Trigonal Na2TiAlTe4 from first principles

Na2TiAlTe4 was built from NaTiTe2 (P-3m1; itself a constructed crystal) by making a 1 + 1 superlattice of Ti and Al (0001) planes (on the ordered crystal's own axes).

How was it computed?
r2SCAN: meta-GGA DFT (VASP), gave the structure
PBEsol: plane-wave DFT (GPAW), relaxed for itself
MACE-MPA-0: machine-learned potential, relaxed for itself

Computing times, on virtual CPUs of a shared Intel Xeon server
Method | k-points | One run
r2SCAN (VASP) | 11×11×3 | not given
r2SCAN (GPAW) | 11×11×3 | 5 min on 8 CPUs
PBEsol (GPAW) | 11×11×3 | 2.4 min on 6 CPUs
r2SCAN+SOC (VASP) | 11×11×3 | not given
LAK (VASP) | 11×11×3 | not given
MACE-MPA-0 | n/a | under 1 s on 1 CPU
PBEsol+DMFT (w2dynamics) | 10×10×2 | not given
One run is the wall time to compute the 8-atom cell from scratch, at fixed geometry with those k-points, plus any analysis of its bands, orbitals and charges, which differs between methods. DMFT's k-points and times are for primitive cells, which can have fewer atoms, and one run covers its bands and all the iterations of its loop.

r2SCAN tends to overstate a metal's moments. The density of states is a broadened average over interpolated bands, and can be 20% or more from the value at the Fermi level itself. The spins were started parallel, and another order may lie lower.

Where are the atoms?
data_Na2TiAlTe4
_symmetry_space_group_name_H-M 'P-3m1'
_symmetry_Int_Tables_number 164
_cell_length_a 4.072
_cell_length_b 4.072
_cell_length_c 14.975
_cell_angle_alpha 90
_cell_angle_beta 90
_cell_angle_gamma 120
loop_
_atom_site_label
_atom_site_fract_x
_atom_site_fract_y
_atom_site_fract_z
Na1 0 0 0.2497
Al1 0 0 0
Ti1 0 0 0.5
Te1 0.6667 0.3333 0.1035
Te2 0.3333 0.6667 0.3927

What does the calculation predict?
Property | r2SCAN | PBEsol | MACE-MPA-0
Formation energy (eV/atom) | −0.875 | −0.705 | −0.721
Spin moment per atom (μB) | 0.12 | 0.11 | n/a
Volume per atom (Å³) | 26.88 | 26.10 | 27.26
Bulk modulus (GPa) | n/a | n/a | 29
Density of states within 0.4 eV of E_F (states/eV per atom) | 0.30 | 0.37 | n/a

It has no band gap in r2SCAN, and the states at the Fermi level are mainly Ti d. VdW-DF2 in the program VASP disagrees on the volume per atom, giving 29.34 Å³. The hybrid HSE06 in the program VASP has no result, as it failed a test of convergence. Dynamical mean-field theory (PBEsol+DMFT in w2dynamics; U = 3.7 eV and J = 0.57 eV on Ti d; a static U of 2 eV on Te p) describes the paramagnet at 600 K. Such results depend on U and J, and some true Mott insulators stay metals. The paramagnet is a Fermi liquid. It has a mass enhancement of 1.7 and no large unscreened d moment.

What is known of its stability?
At 0 K, MACE-MPA-0 finds it unstable, with imaginary vibration in a supercell of 32 atoms (down to 26i cm⁻¹).